Relaxed structures from a DFT study of S on As's site at the Ga core of the 30° Shockley partial in GaAs (F-43m)

They can include metastable forms and reference structures, such as a clean host or a free molecule. Learned potentials proposed many of the starting structures, and made any amorphous part.

The defect in the dipole's cell (As287Ga288S, charge +1), relaxed in r2SCAN:
576
Lattice="21.4436 -19.6645 0.9696 20.3312 19.6645 -0.8532 0 0 16.0337" pbc="T T T"
As 12.494 9.411 -0.359
Ga 28.724 10.224 -0.288
As 17.195 6.135 -0.183
As 24.15 6.125 -0.152
Ga 19.515 6.944 -0.151
Ga 26.455 6.938 -0.207
As 19.489 9.396 -0.164
As 26.428 9.387 -0.21
Ga 14.83 10.216 -0.233
Ga 21.805 10.208 -0.158
As 14.857 12.678 -0.206
Ga 24.117 13.476 -0.151
As 21.911 2.853 -0.071
Ga 17.26 3.684 -0.118
Ga 24.211 3.677 -0.101
As 21.806 12.662 -0.123
Ga 17.19 13.488 -0.132
As 24.139 15.93 -0.076
Ga 22.025 0.403 0.046
As 17.253 15.944 -0.047
Ga 19.585 16.778 -0.02
As 12.971 -0.456 0.142
Ga 15.216 0.416 0.054
Ga 26.858 -2.865 0.23
Ga 12.989 -2.917 0.288
As 29.294 -6.934 0.402
As 31.642 -3.553 0.398
Ga 10.732 -6.305 0.469
Ga 31.615 -6.058 0.508
As 10.759 -3.896 0.476
As 8.394 -7.008 0.595
Ga 6.102 -2.902 0.719
Ga 34.013 -2.81 0.862
As 6.14 -0.428 0.859
Ga 3.902 0.442 0.966
As 41.221 -0.423 1.098
Ga 38.933 0.415 1.157
As 4.221 2.884 1.204
As 34.123 -0.367 1.266
Ga 6.582 3.686 1.268
As 6.637 6.144 1.37
Ga 34.485 3.735 1.499
As 34.521 6.179 1.533
Ga 8.982 6.928 1.558
Ga 11.327 10.253 1.619
As 11.428 2.81 1.683
As 32.172 2.973 1.661
As 13.689 6.133 1.722
Ga 29.91 6.998 1.67
As 29.893 9.435 1.692
As 9.584 -0.622 1.764
Ga 13.743 3.676 1.798
Ga 27.664 3.687 1.848
As 27.623 6.138 1.79
Ga 16.017 6.947 1.806
As 16.001 9.404 1.785
As 22.961 9.39 1.842
Ga 18.327 10.214 1.838
Ga 25.271 10.201 1.804
As 25.265 12.651 1.834
As 18.432 2.858 1.911
As 25.374 2.86 1.91
Ga 20.742 3.674 1.921
As 20.679 6.125 1.862
Ga 22.989 6.939 1.853
As 18.341 12.67 1.874
Ga 20.662 13.488 1.892
As 23.216 -0.421 2.05
S 30.009 -0.412 1.978
Ga 25.507 0.414 2.011
As 20.711 15.943 1.976
Ga 23.027 16.774 1.957
As 16.279 -0.414 2.115
Ga 11.767 0.396 2.076
Ga 18.576 0.41 2.071
As 18.733 -16.787 2.206
Ga 21.046 -15.955 2.174
As 21.043 -3.686 2.192
Ga 16.41 -2.867 2.218
Ga 23.353 -2.872 2.195
As 21.109 -13.5 2.251
Ga 16.496 -12.674 2.31
Ga 23.43 -12.682 2.262
As 16.501 -10.223 2.334
As 23.454 -10.223 2.29
Ga 18.811 -9.407 2.291
Ga 25.78 -9.41 2.335
As 18.79 -6.954 2.274
As 25.776 -6.947 2.31
Ga 21.101 -6.14 2.259
As 14.118 -3.704 2.307
As 28.045 -3.658 2.291
Ga 30.372 -2.861 2.343
Ga 14.158 -6.158 2.352
Ga 28.105 -6.133 2.382
Ga 9.558 -3.011 2.408
Ga 32.145 0.639 2.413
As 30.45 -10.258 2.486
Ga 11.879 -9.44 2.465
As 11.863 -6.998 2.495
As 32.794 -6.93 2.536
Ga 7.236 -6.202 2.614
As 7.252 -3.758 2.669
Ga 7.494 0.413 2.746
Ga 35.139 -6.152 2.758
As 35.193 -3.693 2.844
Ga 37.55 -2.888 2.935
As 2.832 -0.426 2.975
Ga 0.548 0.421 3.034
As 37.772 -0.432 3.137
Ga 35.491 0.377 3.229
As 7.797 2.827 3.26
As 35.617 2.859 3.454
Ga 10.17 3.586 3.61
As 10.164 6.072 3.595
Ga 33.383 6.99 3.557
Ga 31.094 3.851 3.677
As 31.053 6.261 3.675
Ga 12.492 6.932 3.7
As 12.494 9.409 3.65
Ga 28.738 10.223 3.718
As 14.927 2.856 3.846
As 28.853 2.855 3.822
As 17.189 6.127 3.827
Ga 26.463 6.948 3.801
As 19.49 9.395 3.844
As 26.434 9.397 3.797
Ga 14.827 10.221 3.777
As 14.848 12.684 3.807
As 21.915 2.855 3.935
Ga 17.252 3.673 3.896
Ga 24.212 3.676 3.911
As 24.158 6.127 3.854
Ga 19.511 6.94 3.859
Ga 21.807 10.211 3.851
As 21.818 12.667 3.884
Ga 17.181 13.49 3.881
Ga 24.132 13.486 3.857
As 24.182 15.945 3.929
As 26.631 -0.434 4.041
Ga 22.059 0.405 4.046
Ga 28.901 0.391 4.017
As 17.234 15.946 3.973
Ga 19.564 16.776 3.993
As 19.768 -0.417 4.066
Ga 15.058 0.411 4.089
As 22.185 -16.782 4.172
Ga 17.583 -15.96 4.226
Ga 24.514 -15.953 4.184
As 17.578 -3.69 4.219
As 24.526 -3.695 4.224
Ga 19.878 -2.869 4.187
As 12.734 -0.435 4.199
As 17.64 -13.504 4.296
As 24.585 -13.497 4.269
Ga 19.952 -12.683 4.263
Ga 26.917 -12.687 4.333
As 19.966 -10.227 4.292
Ga 15.351 -9.412 4.35
Ga 22.283 -9.412 4.291
As 15.329 -6.964 4.34
As 22.266 -6.957 4.272
Ga 17.632 -6.142 4.28
Ga 24.586 -6.149 4.299
Ga 12.942 -2.884 4.3
Ga 26.839 -2.877 4.272
As 13.051 -10.241 4.436
As 26.951 -10.223 4.353
As 29.298 -6.934 4.414
As 31.664 -3.572 4.415
Ga 29.285 -9.412 4.462
Ga 10.673 -6.142 4.487
Ga 31.627 -6.074 4.499
As 10.639 -3.663 4.5
As 8.386 -6.995 4.603
Ga 6.171 -2.903 4.722
As 6.416 -0.439 4.817
Ga 34.054 -2.837 4.854
Ga 4.09 0.416 4.937
Ga 32.229 0.634 4.898
As 41.145 -0.423 5.124
Ga 38.856 0.418 5.195
As 4.249 2.872 5.202
As 34.368 -0.421 5.264
Ga 6.597 3.676 5.261
As 6.647 6.138 5.367
Ga 34.514 3.753 5.48
As 34.535 6.192 5.541
As 32.227 2.971 5.626
Ga 8.987 6.928 5.559
Ga 11.327 10.257 5.625
As 11.386 2.786 5.715
As 13.677 6.116 5.736
Ga 29.905 7.002 5.708
As 29.892 9.438 5.712
Ga 13.723 3.652 5.817
Ga 27.67 3.669 5.827
As 27.623 6.126 5.791
Ga 16.009 6.937 5.815
As 15.997 9.397 5.791
Ga 18.325 10.209 5.845
Ga 25.27 10.196 5.813
As 25.259 12.645 5.849
As 18.438 2.858 5.917
As 25.375 2.853 5.916
Ga 20.747 3.673 5.929
As 20.681 6.124 5.869
Ga 22.992 6.936 5.859
As 22.96 9.387 5.85
As 18.343 12.666 5.878
Ga 20.663 13.487 5.896
As 30.231 -0.374 5.956
Ga 18.595 0.41 6.043
Ga 25.49 0.405 6.048
As 20.717 15.943 5.973
Ga 23.034 16.78 5.95
As 16.304 -0.42 6.062
As 23.201 -0.424 6.072
As 18.714 -16.785 6.218
Ga 21.033 -15.955 6.185
As 21.039 -3.688 6.207
Ga 16.412 -2.872 6.211
Ga 23.348 -2.874 6.21
As 21.101 -13.5 6.26
Ga 16.506 -12.666 6.317
Ga 23.422 -12.679 6.272
As 16.505 -10.217 6.347
As 23.45 -10.223 6.299
Ga 18.813 -9.405 6.302
Ga 25.776 -9.412 6.346
As 18.788 -6.953 6.288
As 25.772 -6.953 6.318
Ga 14.163 -6.162 6.346
Ga 21.099 -6.141 6.271
As 14.12 -3.709 6.285
As 28.067 -3.67 6.299
Ga 30.391 -2.811 6.339
Ga 11.627 0.385 6.273
Ga 11.878 -9.445 6.439
As 11.867 -7.005 6.436
Ga 28.099 -6.133 6.392
As 30.451 -10.258 6.492
As 32.789 -6.927 6.548
Ga 7.229 -6.215 6.633
Ga 9.525 -3.009 6.625
As 7.226 -3.775 6.715
Ga 35.131 -6.146 6.776
As 35.176 -3.685 6.879
As 2.868 -0.417 6.912
Ga 7.351 0.434 6.947
Ga 37.529 -2.876 6.957
Ga 0.577 0.421 6.988
As 37.698 -0.416 7.196
As 9.517 -0.616 7.256
Ga 35.408 0.453 7.331
As 7.758 2.853 7.289
As 35.6 2.907 7.478
Ga 10.148 3.604 7.632
As 10.154 6.084 7.607
Ga 33.375 6.996 7.565
Ga 31.087 3.726 7.672
As 31.074 6.177 7.673
Ga 12.487 6.936 7.709
As 12.493 9.412 7.658
Ga 28.725 10.222 7.728
As 28.815 2.882 7.84
As 17.195 6.135 7.834
Ga 26.46 6.929 7.807
As 26.43 9.381 7.804
Ga 14.829 10.217 7.784
As 14.854 12.679 7.811
Ga 28.982 0.442 7.931
As 14.948 2.855 7.854
As 21.915 2.851 7.945
Ga 17.261 3.684 7.9
Ga 24.217 3.671 7.92
As 24.153 6.121 7.863
Ga 19.515 6.943 7.867
As 19.488 9.396 7.854
Ga 21.805 10.208 7.859
As 21.805 12.662 7.894
Ga 17.188 13.489 7.884
Ga 24.116 13.476 7.866
As 24.138 15.93 7.941
As 26.693 -0.416 8.038
As 17.251 15.945 7.97
Ga 19.583 16.779 7.996
As 19.73 -0.415 8.082
Ga 15.217 0.416 8.072
Ga 22.032 0.4 8.063
As 22.191 -16.784 8.17
Ga 17.582 -15.955 8.244
Ga 24.521 -15.957 8.182
As 17.562 -3.685 8.229
As 24.537 -3.688 8.23
Ga 19.866 -2.866 8.197
As 12.972 -0.456 8.16
As 17.64 -13.499 8.308
As 24.587 -13.501 8.268
Ga 19.952 -12.681 8.274
Ga 26.922 -12.698 8.335
As 19.969 -10.226 8.301
Ga 22.285 -9.411 8.301
As 22.271 -6.956 8.281
Ga 17.62 -6.138 8.29
Ga 24.589 -6.144 8.306
Ga 12.989 -2.917 8.305
Ga 26.853 -2.864 8.263
As 13.03 -10.221 8.445
As 26.951 -10.233 8.36
Ga 15.34 -9.41 8.359
As 15.314 -6.959 8.352
As 29.293 -6.94 8.423
As 31.643 -3.588 8.421
Ga 29.282 -9.416 8.47
Ga 10.732 -6.306 8.486
Ga 31.62 -6.072 8.516
As 10.759 -3.897 8.493
As 8.394 -7.01 8.611
Ga 6.101 -2.902 8.736
Ga 34.004 -2.804 8.878
As 6.139 -0.428 8.876
Ga 3.9 0.441 8.982
As 41.22 -0.423 9.112
Ga 38.932 0.414 9.172
As 4.219 2.884 9.22
As 34.162 -0.362 9.292
Ga 6.581 3.685 9.285
As 6.636 6.143 9.387
Ga 34.492 3.753 9.52
As 34.529 6.193 9.551
Ga 8.981 6.928 9.575
Ga 11.326 10.255 9.637
As 11.428 2.81 9.7
As 32.193 2.996 9.688
As 13.687 6.136 9.74
Ga 29.911 6.996 9.685
As 29.895 9.434 9.708
As 9.583 -0.622 9.781
Ga 13.742 3.678 9.816
As 27.625 6.133 9.805
Ga 16.016 6.949 9.823
As 15.999 9.405 9.802
Ga 25.273 10.197 9.818
As 25.265 12.649 9.85
As 18.435 2.858 9.928
As 25.383 2.856 9.928
Ga 20.746 3.672 9.937
Ga 27.676 3.68 9.867
As 20.681 6.124 9.878
Ga 22.993 6.936 9.869
As 22.963 9.388 9.858
Ga 18.325 10.215 9.855
As 18.339 12.671 9.891
Ga 20.66 13.488 9.909
As 30.045 -0.409 9.982
Ga 25.517 0.406 10.032
As 20.709 15.943 9.993
Ga 23.026 16.774 9.974
As 16.284 -0.413 10.132
As 23.222 -0.421 10.069
Ga 11.767 0.396 10.093
Ga 18.582 0.41 10.088
As 18.73 -16.787 10.222
Ga 21.043 -15.957 10.191
As 21.043 -3.686 10.209
Ga 16.411 -2.866 10.235
Ga 23.353 -2.872 10.212
As 21.107 -13.503 10.267
Ga 16.502 -12.666 10.327
Ga 23.427 -12.686 10.278
As 23.449 -10.229 10.307
Ga 18.813 -9.404 10.308
As 18.79 -6.952 10.291
As 25.766 -6.96 10.326
Ga 21.101 -6.139 10.276
As 14.119 -3.703 10.324
As 28.05 -3.683 10.306
Ga 30.367 -2.824 10.343
As 16.504 -10.217 10.351
Ga 25.773 -9.418 10.351
Ga 14.159 -6.157 10.369
Ga 28.089 -6.141 10.398
Ga 9.558 -3.011 10.424
Ga 32.172 0.657 10.388
As 30.449 -10.259 10.503
Ga 11.879 -9.44 10.482
As 11.864 -6.998 10.511
As 32.792 -6.932 10.556
Ga 7.236 -6.203 10.63
As 7.252 -3.759 10.686
Ga 35.135 -6.149 10.774
Ga 7.494 0.413 10.763
As 35.19 -3.691 10.859
Ga 37.548 -2.888 10.953
As 2.83 -0.426 10.992
Ga 0.546 0.421 11.051
As 37.791 -0.435 11.16
Ga 35.513 0.372 11.254
As 7.796 2.827 11.277
As 35.619 2.859 11.473
Ga 10.17 3.587 11.627
As 10.163 6.073 11.613
Ga 33.384 6.995 11.575
Ga 31.087 3.856 11.699
As 31.054 6.266 11.693
Ga 12.491 6.936 11.719
As 12.492 9.413 11.671
Ga 28.739 10.223 11.733
As 17.19 6.128 11.843
Ga 26.466 6.947 11.815
As 26.435 9.397 11.813
Ga 14.826 10.222 11.795
As 14.845 12.686 11.824
As 14.928 2.857 11.863
As 28.846 2.866 11.858
Ga 17.253 3.674 11.911
Ga 24.218 3.674 11.924
As 24.161 6.125 11.871
Ga 19.511 6.94 11.875
As 19.49 9.395 11.86
Ga 21.808 10.21 11.866
As 21.817 12.667 11.9
Ga 17.179 13.49 11.899
Ga 24.132 13.485 11.872
As 24.182 15.944 11.945
Ga 28.915 0.393 12.009
As 21.919 2.854 11.952
As 17.233 15.945 11.991
Ga 19.563 16.776 12.011
As 19.775 -0.416 12.085
As 26.635 -0.423 12.078
Ga 15.059 0.412 12.105
Ga 22.069 0.405 12.065
As 22.183 -16.783 12.189
Ga 17.582 -15.96 12.245
Ga 24.513 -15.954 12.201
As 17.58 -3.688 12.236
As 24.53 -3.694 12.239
Ga 19.881 -2.868 12.204
As 12.735 -0.435 12.215
As 17.642 -13.503 12.314
As 24.584 -13.499 12.286
Ga 19.953 -12.682 12.28
As 19.967 -10.226 12.309
Ga 22.283 -9.412 12.307
As 22.266 -6.957 12.289
Ga 17.634 -6.14 12.297
Ga 24.585 -6.148 12.313
Ga 12.942 -2.884 12.317
Ga 26.843 -2.869 12.27
Ga 26.916 -12.687 12.35
As 26.95 -10.225 12.37
Ga 15.353 -9.409 12.367
As 15.331 -6.962 12.358
As 29.297 -6.935 12.427
As 31.659 -3.581 12.42
As 13.053 -10.237 12.453
Ga 29.283 -9.41 12.479
Ga 10.673 -6.142 12.503
Ga 31.625 -6.066 12.52
As 10.639 -3.663 12.517
As 8.386 -6.995 12.619
Ga 6.171 -2.904 12.738
As 6.415 -0.439 12.834
Ga 34.042 -2.843 12.869
Ga 32.27 0.659 12.872
Ga 4.089 0.416 12.954
As 41.149 -0.424 13.146
Ga 38.862 0.417 13.219
As 4.249 2.873 13.219
As 34.385 -0.431 13.283
Ga 6.597 3.676 13.278
As 6.647 6.139 13.384
Ga 34.518 3.76 13.496
As 32.233 2.982 13.646
As 34.539 6.197 13.558
Ga 8.987 6.93 13.577
Ga 11.324 10.264 13.648
As 11.386 2.787 13.731
Ga 29.905 7.008 13.722
As 29.892 9.443 13.73
Ga 13.723 3.652 13.833
Ga 27.666 3.687 13.837
As 13.677 6.117 13.752
As 27.62 6.14 13.817
Ga 16.009 6.938 13.831
As 15.997 9.397 13.808
Ga 25.27 10.196 13.829
As 18.439 2.859 13.933
As 25.376 2.859 13.938
Ga 20.747 3.674 13.943
As 20.681 6.125 13.885
Ga 22.992 6.937 13.873
As 22.961 9.388 13.866
Ga 18.325 10.209 13.862
As 25.259 12.645 13.865
As 18.343 12.665 13.895
Ga 20.664 13.486 13.912
As 30.266 -0.354 13.99
As 20.718 15.942 13.99
Ga 23.035 16.779 13.967
As 16.305 -0.419 14.078
As 23.208 -0.421 14.101
Ga 18.595 0.41 14.059
Ga 25.498 0.41 14.066
As 18.716 -16.786 14.236
Ga 21.033 -15.955 14.204
As 21.042 -3.685 14.225
Ga 16.412 -2.871 14.228
Ga 23.352 -2.872 14.222
As 21.102 -13.5 14.278
Ga 16.509 -12.663 14.333
Ga 23.422 -12.678 14.289
As 23.451 -10.221 14.316
Ga 18.815 -9.403 14.319
As 18.79 -6.95 14.306
As 25.774 -6.95 14.333
Ga 21.101 -6.139 14.288
As 14.121 -3.708 14.302
As 28.072 -3.664 14.304
Ga 30.392 -2.79 14.334
Ga 11.627 0.385 14.289
As 16.507 -10.214 14.364
Ga 25.777 -9.41 14.361
Ga 14.163 -6.16 14.363
Ga 28.101 -6.128 14.401
As 30.45 -10.256 14.509
Ga 11.88 -9.442 14.457
As 11.867 -7.002 14.453
As 32.785 -6.917 14.572
Ga 7.23 -6.215 14.649
Ga 9.525 -3.009 14.642
As 7.227 -3.775 14.731
Ga 35.131 -6.146 14.796
As 35.175 -3.687 14.894
As 2.87 -0.418 14.931
Ga 37.529 -2.876 14.975
Ga 0.581 0.421 15.008
Ga 7.351 0.434 14.964
As 37.698 -0.416 15.221
As 9.517 -0.615 15.272
Ga 35.404 0.449 15.342
As 7.759 2.853 15.305
As 35.6 2.902 15.493
Ga 10.148 3.604 15.649
As 10.155 6.084 15.623
Ga 33.378 6.998 15.581
Ga 31.094 3.742 15.675
As 31.074 6.187 15.692
Ga 12.488 6.936 15.726
Ga 28.984 0.471 15.9
As 14.948 2.854 15.869
As 28.82 2.904 15.864
As 19.726 -0.415 16.1
As 26.714 -0.415 16.074
As 22.193 -16.783 16.188
Ga 24.523 -15.955 16.199
As 17.562 -3.684 16.246
As 24.541 -3.684 16.246
Ga 19.866 -2.866 16.213
Ga 17.582 -15.956 16.262
As 17.64 -13.5 16.325
As 24.589 -13.499 16.286
Ga 19.952 -12.681 16.292
As 19.971 -10.225 16.318
Ga 22.287 -9.408 16.318
As 22.274 -6.952 16.298
Ga 17.621 -6.138 16.307
Ga 24.594 -6.141 16.321
Ga 26.923 -12.696 16.352
As 26.952 -10.229 16.376
Ga 15.341 -9.41 16.376
As 15.314 -6.958 16.369
As 13.031 -10.219 16.462
Ga 29.284 -9.413 16.487
